Relaxed crystal structures

OsSi2 (Cmce), relaxed in r2SCAN+rVV10:
{"group": "Cmce", "cell": {"a": 10.145, "b": 8.098, "c": 8.208}, "sites": [["Os", "8d", 0.2151, 0, 0], ["Os", "8f", 0, 0.1886, 0.1824], ["Si", "16g", 0.127, 0.0522, 0.7244], ["Si", "16g", 0.1281, 0.2224, 0.4419]]}

GeSiS4 (P21/c), relaxed in r2SCAN+rVV10:
{"group": "P2_1/c", "cell": {"a": 6.049, "b": 16.302, "c": 6, "beta": 100.97}, "sites": [["Si", "4e", 0.1222, 0.0633, 0.1201], ["Ge", "4e", 0.3723, 0.1948, 0.3646], ["S", "4e", 0.0083, 0.047, 0.7636], ["S", "4e", -0.0049, 0.6765, 0.2631], ["S", "4e", 0.5001, 0.1903, 0.7368], ["S", "4e", 0.4778, 0.0754, 0.2374]]}

GeSiS4 (I-4), relaxed in r2SCAN:
{"group": "I-4", "cell": {"a": 5.619, "c": 8.847}, "sites": [["Ge", "2a", 0, 0, 0], ["Si", "2c", 0, 0.5, 0.25], ["S", "8g", 0.2229, 0.2591, 0.1287]]}

GeSiS4 (P21/c), relaxed in r2SCAN:
{"group": "P2_1/c", "cell": {"a": 6.242, "b": 16.763, "c": 6.068, "beta": 99.98}, "sites": [["Si", "4e", 0.1148, 0.0634, 0.1129], ["Ge", "4e", 0.3491, 0.195, 0.3413], ["S", "4e", 0.0095, 0.0432, 0.7636], ["S", "4e", 0.0043, 0.674, 0.2781], ["S", "4e", 0.4724, 0.1938, 0.7084], ["S", "4e", 0.4573, 0.0784, 0.2226]]}

GeSi2Se6 (C2/c), relaxed in r2SCAN+rVV10:
{"group": "C2/c", "cell": {"a": 13.067, "b": 13.271, "c": 6.034, "beta": 116.63}, "sites": [["Ge", "4e", 0, 0.2022, 0.25], ["Si", "8f", 0.2113, 0.4179, 0.3449], ["Se", "8f", 0.1038, 0.0911, 0.5918], ["Se", "8f", 0.1214, 0.2808, 0.1062], ["Se", "8f", 0.1524, 0.4294, 0.646]]}

GeSi2Se6 (Ibam), relaxed in r2SCAN+rVV10:
{"group": "Ibam", "cell": {"a": 9.348, "b": 6.119, "c": 17.867}, "sites": [["Ge", "4a", 0, 0, 0.25], ["Si", "8h", 0, 0, 0.0822], ["Se", "8j", 0.1256, 0.2123, 0], ["Se", "16k", 0.1277, -0.2155, 0.1629]]}

SiTeS (P21/c), relaxed in r2SCAN+rVV10:
{"group": "P2_1/c", "cell": {"a": 6.91, "b": 16.146, "c": 6.676, "beta": 110.13}, "sites": [["Si", "4e", 0.1459, 0.0696, 0.1491], ["Si", "4e", 0.3945, 0.192, 0.4113], ["Te", "4e", 0.0228, 0.0538, 0.7494], ["S", "4e", 0.066, 0.1849, 0.2633], ["Te", "4e", 0.5423, 0.1796, 0.8118], ["S", "4e", 0.4752, 0.0786, 0.2923]]}
